Relaxed crystal structures

Rb3PdF5 (P4/mbm), relaxed in r2SCAN+rVV10:
{"group": "P4/mbm", "cell": {"a": 7.312, "c": 6.375}, "sites": [["Rb", "2a", 0, 0, 0], ["Rb", "4h", 0.1704, 0.6704, 0.5], ["Pd", "2d", 0, 0.5, 0], ["F", "2b", 0, 0, 0.5], ["F", "8k", 0.3632, 0.8632, 0.2122]]}

RbAlF4 (I4/mcm), relaxed in r2SCAN+rVV10:
{"group": "I4/mcm", "cell": {"a": 11.635, "c": 12.392}, "sites": [["Rb", "4a", 0, 0, 0.25], ["Rb", "16l", 0.1597, 0.6597, 0.1862], ["Al", "4d", 0, 0.5, 0], ["Al", "16k", 0.0769, 0.2076, 0], ["F", "8g", 0, 0.5, 0.1409], ["F", "8h", 0.2802, 0.7802, 0], ["F", "16k", 0.0015, 0.656, 0], ["F", "16k", 0.0663, 0.8579, 0], ["F", "32m", 0.0796, 0.2091, 0.1418]]}

RbAlF4 (Cmcm), relaxed in r2SCAN+rVV10:
{"group": "Cmcm", "cell": {"a": 3.692, "b": 12.906, "c": 7.34}, "sites": [["Al", "4a", 0, 0, 0], ["Rb", "4c", 0, 0.7037, 0.25], ["F", "4b", 0, 0.5, 0], ["F", "4c", 0, 0.0091, 0.25], ["F", "8f", 0, 0.136, -0.0093]]}

RbScF4 (P21/m), relaxed in r2SCAN+rVV10:
{"group": "P2_1/m", "cell": {"a": 8.078, "b": 7.906, "c": 6.761, "beta": 107.51}, "sites": [["Sc", "2a", 0, 0, 0], ["Sc", "2b", 0.5, 0, 0], ["Rb", "2e", 0.3673, 0.25, 0.4697], ["Rb", "2e", 0.865, 0.25, 0.4557], ["F", "2e", 0.0214, 0.25, -0.0654], ["F", "2e", 0.4456, 0.25, -0.0688], ["F", "4f", 0.2497, -0.0402, -0.0013], ["F", "4f", 0.0807, 0.046, 0.3001], ["F", "4f", 0.5694, 0.0492, 0.2988]]}

RbScF4 (Cmcm), relaxed in r2SCAN+rVV10:
{"group": "Cmcm", "cell": {"a": 4.111, "b": 15.635, "c": 6.29}, "sites": [["Rb", "4c", 0, 0.3358, 0.25], ["Sc", "4c", 0, 0.0864, 0.25], ["F", "4a", 0, 0, 0], ["F", "4c", 0, 0.5759, 0.25], ["F", "8f", 0, 0.1753, 0.0348]]}

RbScF4 (Cmc21), relaxed in r2SCAN+rVV10:
{"group": "Cmc2_1", "cell": {"a": 4.099, "b": 15.644, "c": 6.281}, "sites": [["Rb", "4a", 0, 0.1632, 0], ["Sc", "4a", 0, 0.4168, 0.0358], ["F", "4a", 0, 0.0716, 0.5476], ["F", "4a", 0, 0.315, 0.2141], ["F", "4a", 0, 0.3431, 0.7888], ["F", "4a", 0, 0.4798, 0.3317]]}

RbAlF4 (Cmcm), relaxed in r2SCAN+rVV10:
{"group": "Cmcm", "cell": {"a": 3.727, "b": 15.951, "c": 5.887}, "sites": [["Rb", "4c", 0, 0.3144, 0.25], ["Al", "4c", 0, 0.0729, 0.25], ["F", "4a", 0, 0, 0], ["F", "4c", 0, 0.5638, 0.25], ["F", "8f", 0, 0.1538, 0.0467]]}

RbBF4 (Pnma), relaxed in r2SCAN+rVV10:
{"group": "Pnma", "cell": {"a": 8.996, "b": 5.431, "c": 7.14}, "sites": [["Rb", "4c", 0.1847, 0.25, 0.1616], ["B", "4c", 0.0642, 0.25, 0.6931], ["F", "4c", 0.1798, 0.25, 0.5617], ["F", "4c", -0.0741, 0.25, 0.6053], ["F", "8d", 0.0775, 0.0399, 0.8075]]}

RbScF4 (P21/m), relaxed in r2SCAN+rVV10:
{"group": "P2_1/m", "cell": {"a": 7.787, "b": 7.841, "c": 6.275, "beta": 88.75}, "sites": [["Sc", "2a", 0, 0, 0], ["Sc", "2b", 0.5, 0, 0], ["Rb", "2e", 0.1904, 0.25, 0.5], ["Rb", "2e", 0.6959, 0.25, 0.4895], ["F", "2e", -0.0204, 0.25, 0.0954], ["F", "2e", 0.5573, 0.25, -0.0606], ["F", "4f", 0.2513, 0.0385, -0.0961], ["F", "4f", 0.0674, -0.0546, 0.2902], ["F", "4f", 0.4385, 0.0527, 0.2961]]}
